Relaxed point defects in YScS3 (Fddd)

Each is one defect in a periodic cell, named by the atoms that it adds and removes. Nearby atoms may have rearranged, and its site needn't be the most stable one. Unless it was free, the lattice is the bulk crystal's, which may come from another functional.

Mg in place of one Sc atom (MgS36Sc11Y12, charge -1), loosely relaxed in r2SCAN:
60
Lattice="-10.695 0 0 -5.3475 -11.2548 0 -5.3475 0 11.6935" pbc="T T T"
S -10.688 -9.353 0.007
Sc -8.01 -9.375 0.039
S -5.342 -9.407 0.01
Sc -13.361 -5.634 0.037
Sc -8.022 -1.876 0.037
S -5.341 -1.913 0.005
S -10.688 -1.844 0.01
S -13.357 -11.196 1.78
S -13.374 -7.563 1.785
S -8.012 -7.439 1.778
S -8.026 -3.815 1.776
S -2.669 -3.697 1.776
S -2.683 -0.053 1.782
Y -16.042 -11.253 2.012
Y -10.697 -7.495 1.972
Y -5.344 -3.753 1.984
Y -13.369 -9.403 3.899
Y -8.021 -5.626 3.882
Y -2.672 -1.855 3.893
S -16.033 -9.418 4.052
S -10.68 -9.294 4.053
S -10.701 -5.685 4.068
S -5.342 -5.572 4.068
S -5.362 -1.946 4.059
S -10.702 -1.832 4.057
S -13.301 -11.242 5.834
Sc -10.7 -11.246 5.813
Sc -16.046 -7.544 5.807
S -13.365 -7.533 5.85
S -8.026 -7.472 5.848
S -8.011 -3.78 5.847
Sc -10.692 -3.713 5.809
S -2.749 -0.023 5.839
Mg -16.048 -11.252 5.859
Sc -10.707 -7.504 5.89
S -13.369 -3.716 5.854
Sc -5.338 -3.75 5.887
S -16.049 -9.315 7.638
S -16.039 -5.689 7.624
S -10.7 -5.57 7.626
S -10.682 -1.935 7.633
S -5.34 -1.826 7.645
S -10.689 -9.423 7.654
Y -13.387 -9.423 7.785
Y -8.023 -5.626 7.813
Y -13.34 -1.835 7.797
Y -10.697 -11.253 9.726
Y -16.038 -7.524 9.702
Y -10.705 -3.727 9.689
S -13.378 -11.197 9.917
S -13.356 -7.57 9.907
S -18.724 -7.446 9.909
S -8.021 -3.809 9.917
S -13.383 -3.685 9.911
S -13.363 -0.048 9.918
Sc -13.362 -5.628 11.64
Sc -18.714 -9.374 11.662
S -16.032 -5.657 11.682
S -10.687 -5.579 11.682
Sc -8.01 -1.872 11.662

Mg in place of one Sc atom (MgS36Sc11Y12, charge +1), loosely relaxed in r2SCAN:
60
Lattice="-10.695 0 0 -5.3475 -11.2548 0 -5.3475 0 11.6935" pbc="T T T"
Sc -8.065 -9.385 0.021
S -10.7 -5.628 0.024
S -5.367 -1.926 0.005
Sc -8.052 -1.865 0.051
S -10.715 -1.802 0.067
S -13.373 -7.569 1.747
S -2.692 -3.763 1.7
S -13.421 -11.202 1.801
S -8.026 -7.454 1.78
S -8.079 -3.803 1.805
S -2.738 -0.09 1.752
Y -5.42 -3.825 1.906
Y -16.111 -11.091 1.974
Y -10.702 -7.489 1.971
Y -2.874 -2.099 3.675
Y -13.371 -9.321 3.836
Y -8.038 -5.652 3.89
S -10.656 -9.359 4.044
S -5.442 -1.941 4.03
S -15.968 -9.348 4.098
S -10.721 -5.658 4.07
S -5.353 -5.541 4.064
S -11.122 -1.462 4.443
S -12.66 -0.337 5.469
Sc -5.584 -0.014 5.749
Sc -15.99 -7.485 5.807
S -13.306 -7.51 5.834
Sc -10.641 -7.536 5.85
S -7.99 -7.509 5.841
S -13.414 -3.764 5.831
S -8.081 -3.772 5.835
S -13.322 -11.186 5.87
Sc -10.73 -3.838 5.921
Sc -5.364 -3.754 5.893
Mg -15.706 -11.081 6.221
S -10.592 -9.49 7.563
S -16.043 -5.632 7.632
S -5.244 -1.761 7.563
S -15.956 -9.219 7.709
S -10.713 -5.637 7.653
S -10.633 -2.03 7.709
Y -8.016 -5.649 7.804
Y -13.279 -1.946 7.829
Y -13.275 -9.251 7.873
Y -16.027 -7.444 9.729
Y -10.715 -3.796 9.748
Y -5.33 -0.016 9.719
S -13.366 -11.186 9.867
S -18.719 -7.477 9.879
S -13.342 -7.516 9.943
S -8.022 -3.835 9.893
S -13.408 -3.688 9.911
S -13.342 -0.078 9.884
Sc -18.694 -9.397 11.636
Sc -8.042 -1.868 11.593
S -10.713 -9.378 11.655
S -16.049 -9.335 11.686
Sc -18.731 -5.678 11.68
S -10.714 -5.661 11.692
Sc -13.402 -5.615 11.673
